Relaxed surfaces of MnCo2Al4 (R-3m)

Miller indices refer to the conventional cell with roughly a = 4.1 Å, c = 19.5 Å. A slab's termination, or an adsorbate's site, needn't be the most stable one. Unless it was free, the lattice is the bulk crystal's, which may come from another functional.

A (0001) slab with OH added as an adsorbate (Al24Co12HMn6O, net moment 0.7 μB), relaxed in RPBE with the first 30 atoms held:
44
Lattice="0 7.1505 0 -6.1925 3.5752 0 0 0 25.9944" pbc="T T F"
Al -4.128 2.383 5.98
Al 0 2.383 5.98
Al -2.064 5.959 5.98
Co 0 0 6.979
Co -2.064 3.575 6.979
Co -4.128 7.15 6.979
Al -2.064 1.192 7.34
Al -4.128 4.767 7.34
Al 0 4.767 7.34
Mn -4.128 2.383 8.52
Mn 0 2.383 8.52
Mn -2.064 5.959 8.52
Al 0 0 9.559
Al -2.064 3.575 9.559
Al -4.128 7.15 9.559
Co -2.064 1.192 9.939
Co -4.128 4.767 9.939
Co 0 4.767 9.939
Al -4.128 2.383 11.082
Al 0 2.383 11.082
Al -2.064 5.959 11.082
Al -2.064 1.192 12.413
Al -4.128 4.767 12.413
Al 0 4.767 12.413
Co -4.128 2.383 13.555
Co 0 2.383 13.555
Co -2.064 5.959 13.555
Al 0 0 13.936
Al -2.064 3.575 13.936
Al -4.128 7.15 13.936
Mn -0.003 4.767 14.962
Mn -2.066 8.34 14.962
Mn -4.127 4.768 15.05
Al -4.13 2.393 16.153
Al -6.186 5.952 16.153
Al -2.078 5.951 16.175
Co -2.047 3.563 16.464
Co -0.022 7.138 16.453
Co -4.13 7.171 16.464
Al -2.063 1.202 17.487
Al -6.183 8.338 17.487
Al -4.156 4.751 17.675
O -4.236 4.705 19.414
H -3.538 5.108 19.947

A (0001) slab with OH added as an adsorbate (Al24Co12HMn6O, net moment 0.9 μB), relaxed in RPBE with the first 30 atoms held:
44
Lattice="0 7.1505 0 -6.1925 3.5752 0 0 0 25.9944" pbc="T T F"
Al -4.128 2.383 5.98
Al 0 2.383 5.98
Al -2.064 5.959 5.98
Co 0 0 6.979
Co -2.064 3.575 6.979
Co -4.128 7.15 6.979
Al -2.064 1.192 7.34
Al -4.128 4.767 7.34
Al 0 4.767 7.34
Mn -4.128 2.383 8.52
Mn 0 2.383 8.52
Mn -2.064 5.959 8.52
Al 0 0 9.559
Al -2.064 3.575 9.559
Al -4.128 7.15 9.559
Co -2.064 1.192 9.939
Co -4.128 4.767 9.939
Co 0 4.767 9.939
Al -4.128 2.383 11.082
Al 0 2.383 11.082
Al -2.064 5.959 11.082
Al -2.064 1.192 12.413
Al -4.128 4.767 12.413
Al 0 4.767 12.413
Co -4.128 2.383 13.555
Co 0 2.383 13.555
Co -2.064 5.959 13.555
Al 0 0 13.936
Al -2.064 3.575 13.936
Al -4.128 7.15 13.936
Mn -2.057 1.202 14.957
Mn -0.001 4.742 15.015
Mn -4.134 4.779 14.961
Al -4.152 2.415 16.069
Al -6.191 5.909 16.139
Al -2.04 5.993 16.074
Co -2.055 3.599 16.498
Co -4.135 7.169 16.507
Co -0.003 0.024 16.722
Al -2.171 1.29 17.485
Al -4.023 4.843 17.49
Al -6.181 8.178 17.575
O -6.149 9.582 18.707
H -0.797 6.198 19.155

A (0001) slab with C added as an adsorbate (Al24CCo12Mn6, net moment 0.1 μB), relaxed in RPBE with the first 30 atoms held:
43
Lattice="0 7.1505 0 -6.1925 3.5752 0 0 0 25.9944" pbc="T T F"
Al -4.128 2.383 5.98
Al 0 2.383 5.98
Al -2.064 5.959 5.98
Co 0 0 6.979
Co -2.064 3.575 6.979
Co -4.128 7.15 6.979
Al -2.064 1.192 7.34
Al -4.128 4.767 7.34
Al 0 4.767 7.34
Mn -4.128 2.383 8.52
Mn 0 2.383 8.52
Mn -2.064 5.959 8.52
Al 0 0 9.559
Al -2.064 3.575 9.559
Al -4.128 7.15 9.559
Co -2.064 1.192 9.939
Co -4.128 4.767 9.939
Co 0 4.767 9.939
Al -4.128 2.383 11.082
Al 0 2.383 11.082
Al -2.064 5.959 11.082
Al -2.064 1.192 12.413
Al -4.128 4.767 12.413
Al 0 4.767 12.413
Co -4.128 2.383 13.555
Co 0 2.383 13.555
Co -2.064 5.959 13.555
Al 0 0 13.936
Al -2.064 3.575 13.936
Al -4.128 7.15 13.936
Mn -2.068 1.202 15.003
Mn -4.139 4.765 15.003
Mn -6.187 8.339 14.956
Al -4.115 2.398 16.147
Al -0.006 2.365 16.147
Al -2.048 5.95 16.079
Co -2.047 3.537 16.534
Co -6.15 3.58 16.534
Co -4.183 7.182 16.547
Al -0.08 4.813 17.482
Al -4.003 4.763 17.637
Al -1.998 8.236 17.637
C -3.274 6.657 17.991
